Relaxed crystal structures

CaPr2S4 (I-42d), relaxed in HSE06:
{"group": "I-42d", "cell": {"a": 8.586, "c": 8.655}, "sites": [["Ca", "4a", 0, 0, 0], ["Pr", "8d", 0.3709, 0.25, 0.125], ["S", "16e", 0.0733, 0.1799, 0.3043]]}

Ca2SiO4 (P21/c), relaxed in HSE06:
{"group": "P2_1/n", "cell": {"a": 5.521, "b": 6.75, "c": 9.303, "beta": 94.73}, "sites": [["Ca", "4e", 0.2735, 0.3421, 0.5686], ["Ca", "4e", 0.2799, 0.9969, 0.2981], ["Si", "4e", 0.232, 0.7813, 0.5816], ["O", "4e", 0.2821, 0.0125, 0.5568], ["O", "4e", 0.0238, 0.7512, 0.6945], ["O", "4e", 0.4864, 0.668, 0.6366], ["O", "4e", 0.15, 0.67, 0.428]]}

Ca3MgSi2O8 (P21/c), relaxed in HSE06:
{"group": "P2_1/a", "cell": {"a": 13.277, "b": 5.281, "c": 9.41, "beta": 92.32}, "sites": [["Ca", "4e", 0.2581, 0.1754, 0.2228], ["Ca", "4e", 0.0807, 0.2311, 0.9294], ["Ca", "4e", 0.0968, 0.7401, 0.423], ["Mg", "4e", 0.0041, 0.2582, 0.2544], ["Si", "4e", 0.1324, 0.2291, 0.6034], ["Si", "4e", 0.1412, 0.7279, 0.0947], ["O", "4e", 0.0721, 0.2278, 0.4488], ["O", "4e", 0.0644, 0.4116, 0.7028], ["O", "4e", 0.1247, 0.9433, 0.6696], ["O", "4e", 0.2419, 0.3578, 0.5996], ["O", "4e", 0.0769, 0.7156, 0.9419], ["O", "4e", 0.2552, 0.8128, 0.0714], ["O", "4e", 0.1265, 0.4644, 0.1793], ["O", "4e", 0.0836, 0.9529, 0.1806]]}

SrCaSiO4 (P21/c), relaxed in HSE06:
{"group": "P2_1/n", "cell": {"a": 5.627, "b": 6.95, "c": 9.391, "beta": 90.96}, "sites": [["Sr", "4e", 0.2566, 0.3372, 0.5778], ["Ca", "4e", 0.2568, 0.9945, 0.2965], ["Si", "4e", 0.2419, 0.7805, 0.5833], ["O", "4e", 0.2589, 0.0059, 0.5491], ["O", "4e", 0.0151, 0.7339, 0.6842], ["O", "4e", 0.4845, 0.7028, 0.6626], ["O", "4e", 0.2113, 0.6599, 0.4336]]}

Ca3MgSi2O8 (C2/c), relaxed in HSE06:
{"group": "C2/c", "cell": {"a": 9.43, "b": 5.278, "c": 13.267, "beta": 91.97}, "sites": [["Mg", "4a", 0, 0, 0], ["Ca", "4e", 0, 0.9218, 0.25], ["Ca", "8f", 0.675, 0.9843, 0.0877], ["Si", "8f", 0.3485, 0.9794, 0.1372], ["O", "8f", 0.1957, 0.981, 0.0745], ["O", "8f", 0.4454, 0.1816, 0.0753], ["O", "8f", 0.4207, 0.7015, 0.1243], ["O", "8f", 0.3362, 0.0859, 0.2497]]}

Ca2CO4 (Pnma), relaxed in HSE06:
{"group": "Pnma", "cell": {"a": 6.44, "b": 5.088, "c": 8.961}, "sites": [["Ca", "4c", 0.3451, 0.25, 0.5826], ["Ca", "4c", 0.9994, 0.25, 0.3121], ["C", "4c", 0.7753, 0.25, 0.5836], ["O", "4c", 0.9879, 0.25, 0.5778], ["O", "8d", 0.704, 0.0264, 0.6559], ["O", "4c", 0.6857, 0.25, 0.4389]]}
